Relaxed crystal structures

EuAgBi (P63/mmc), relaxed in r2SCAN:
{"group": "P6_3/mmc", "cell": {"a": 4.893, "c": 8.284}, "sites": [["Eu", "2a", 0, 0, 0], ["Ag", "2c", "1/3", "2/3", 0.25], ["Bi", "2d", "1/3", "2/3", 0.75]]}

LaCuAs (P63/mmc), relaxed in r2SCAN:
{"group": "P6_3/mmc", "cell": {"a": 4.15, "c": 8.642}, "sites": [["La", "2a", 0, 0, 0], ["Cu", "2c", "1/3", "2/3", 0.25], ["As", "2d", "1/3", "2/3", 0.75]]}

YCuAs (Pnma), relaxed in r2SCAN:
{"group": "Pnma", "cell": {"a": 6.821, "b": 4.05, "c": 7.992}, "sites": [["Y", "4c", 0.0129, 0.25, 0.6927], ["Cu", "4c", 0.1627, 0.25, 0.0713], ["As", "4c", 0.2799, 0.25, 0.4046]]}

YbCuAs (P63/mmc), no spin, relaxed in r2SCAN:
{"group": "P6_3/mmc", "cell": {"a": 4.131, "c": 7.734}, "sites": [["Yb", "2a", 0, 0, 0], ["Cu", "2c", "1/3", "2/3", 0.25], ["As", "2d", "1/3", "2/3", 0.75]]}

YAgAs (P4/nmm), relaxed in r2SCAN:
{"group": "P4/nmm", "origin": 2, "cell": {"a": 4.091, "c": 23.695}, "sites": [["Ag", "2c", 0.25, 0.25, -0.0023], ["Ag", "4f", 0.75, 0.25, 0.0876], ["As", "2c", 0.25, 0.25, 0.1862], ["Y", "2c", 0.25, 0.25, 0.317], ["As", "2c", 0.25, 0.25, 0.4381], ["Y", "2c", 0.25, 0.25, 0.5606], ["As", "2c", 0.25, 0.25, 0.6842], ["Y", "2c", 0.25, 0.25, 0.8024]]}

LaAgAs (P4/nmm), relaxed in r2SCAN:
{"group": "P4/nmm", "origin": 2, "cell": {"a": 4.33, "c": 24.258}, "sites": [["Ag", "2c", 0.25, 0.25, -0.0016], ["Ag", "4f", 0.75, 0.25, 0.0784], ["As", "2c", 0.25, 0.25, 0.17], ["La", "2c", 0.25, 0.25, 0.3103], ["As", "2c", 0.25, 0.25, 0.4353], ["La", "2c", 0.25, 0.25, 0.563], ["As", "2c", 0.25, 0.25, 0.6924], ["La", "2c", 0.25, 0.25, 0.8146]]}

YAgAs (P4/nmm), no spin, relaxed in r2SCAN:
{"group": "P4/nmm", "origin": 2, "cell": {"a": 4.085, "c": 24.448}, "sites": [["Ag", "2a", 0.75, 0.25, 0], ["Ag", "2c", 0.25, 0.25, 0.0925], ["As", "2c", 0.25, 0.25, 0.2011], ["Y", "2c", 0.25, 0.25, 0.3216], ["As", "2c", 0.25, 0.25, 0.4402], ["Y", "2c", 0.25, 0.25, 0.5594], ["As", "2c", 0.25, 0.25, 0.679], ["Y", "2c", 0.25, 0.25, 0.7954], ["Ag", "2c", 0.25, 0.25, 0.9214]]}

LaCuAs (P3), no spin, relaxed in r2SCAN:
{"group": "P3", "cell": {"a": 4.393, "c": 25.842}, "sites": [["As", "1a", 0, 0, 0], ["La", "1b", "1/3", "2/3", 0.0643], ["As", "1c", "2/3", "1/3", 0.1319], ["La", "1a", 0, 0, 0.2022], ["As", "1b", "1/3", "2/3", 0.2702], ["La", "1c", "2/3", "1/3", 0.3398], ["As", "1a", 0, 0, 0.4087], ["La", "1b", "1/3", "2/3", 0.477], ["As", "1c", "2/3", "1/3", 0.5471], ["La", "1a", 0, 0, 0.6136], ["As", "1b", "1/3", "2/3", 0.6861], ["La", "1c", "2/3", "1/3", 0.7502], ["Cu", "3d", 0.6686, -0.0069, 0.8513], ["Cu", "3d", 0.3475, 0.0002, 0.9306]]}
